Relaxed crystal structures

NdIrSi3 (I4mm), relaxed in r2SCAN:
{"group": "I4mm", "cell": {"a": 4.244, "c": 9.822}, "sites": [["Nd", "2a", 0, 0, 0], ["Ir", "2a", 0, 0, 0.3441], ["Si", "2a", 0, 0, 0.5845], ["Si", "4b", 0, 0.5, 0.2354]]}

Mo2Si3 (I4/mmm), relaxed in r2SCAN:
{"group": "I4/mmm", "cell": {"a": 3.152, "c": 13.683}, "sites": [["Mo", "4e", 0, 0, 0.3941], ["Si", "2a", 0, 0, 0], ["Si", "4e", 0, 0, 0.2004]]}

Nb2MoSi2 (P4/mbm), relaxed in r2SCAN:
{"group": "P4/mbm", "cell": {"a": 6.588, "c": 3.53}, "sites": [["Mo", "2a", 0, 0, 0], ["Nb", "4h", 0.1702, 0.6702, 0.5], ["Si", "4g", 0.3703, 0.8703, 0]]}

Zr2RuSi2 (C2/m), relaxed in r2SCAN:
{"group": "C2/m", "cell": {"a": 10.062, "b": 4.007, "c": 9.556, "beta": 118.36}, "sites": [["Zr", "4i", -0.0046, 0, 0.3214], ["Zr", "4i", 0.1852, 0, 0.0999], ["Ru", "4i", 0.2765, 0, 0.6266], ["Si", "4i", 0.3587, 0, 0.4283], ["Si", "4i", 0.4846, 0, 0.1213]]}

Nb2MoSi2 (C2/m), relaxed in r2SCAN:
{"group": "C2/m", "cell": {"a": 10.744, "b": 3.518, "c": 9.546, "beta": 118.91}, "sites": [["Nb", "4i", -0.022, 0, 0.3132], ["Nb", "4i", 0.1832, 0, 0.1098], ["Mo", "4i", 0.2897, 0, 0.6349], ["Si", "4i", 0.3798, 0, 0.434], ["Si", "4i", 0.4698, 0, 0.1077]]}

NbSi (Cmcm), relaxed in r2SCAN:
{"group": "Cmcm", "cell": {"a": 3.51, "b": 9.407, "c": 3.718}, "sites": [["Nb", "4c", 0, 0.1418, 0.25], ["Si", "4c", 0, 0.4206, 0.25]]}

Zr2RuSi2 (P4/mbm), relaxed in r2SCAN:
{"group": "P4/mbm", "cell": {"a": 6.335, "c": 4.149}, "sites": [["Ru", "2a", 0, 0, 0], ["Zr", "4h", 0.1734, 0.6734, 0.5], ["Si", "4g", 0.3645, 0.8645, 0]]}

Zr4RuOsSi4 (Cm), relaxed in r2SCAN:
{"group": "Cm", "cell": {"a": 10.066, "b": 4.021, "c": 9.554, "beta": 118.43}, "sites": [["Zr", "2a", 0.9954, 0, 0.3214], ["Zr", "2a", 0.008, 0, 0.6811], ["Zr", "2a", 0.1863, 0, 0.1022], ["Zr", "2a", 0.8171, 0, 0.9018], ["Ru", "2a", 0.2772, 0, 0.6272], ["Os", "2a", 0.7248, 0, 0.374], ["Si", "2a", 0.3611, 0, 0.4309], ["Si", "2a", 0.643, 0, 0.5737], ["Si", "2a", 0.4852, 0, 0.1223], ["Si", "2a", 0.5167, 0, 0.8794]]}
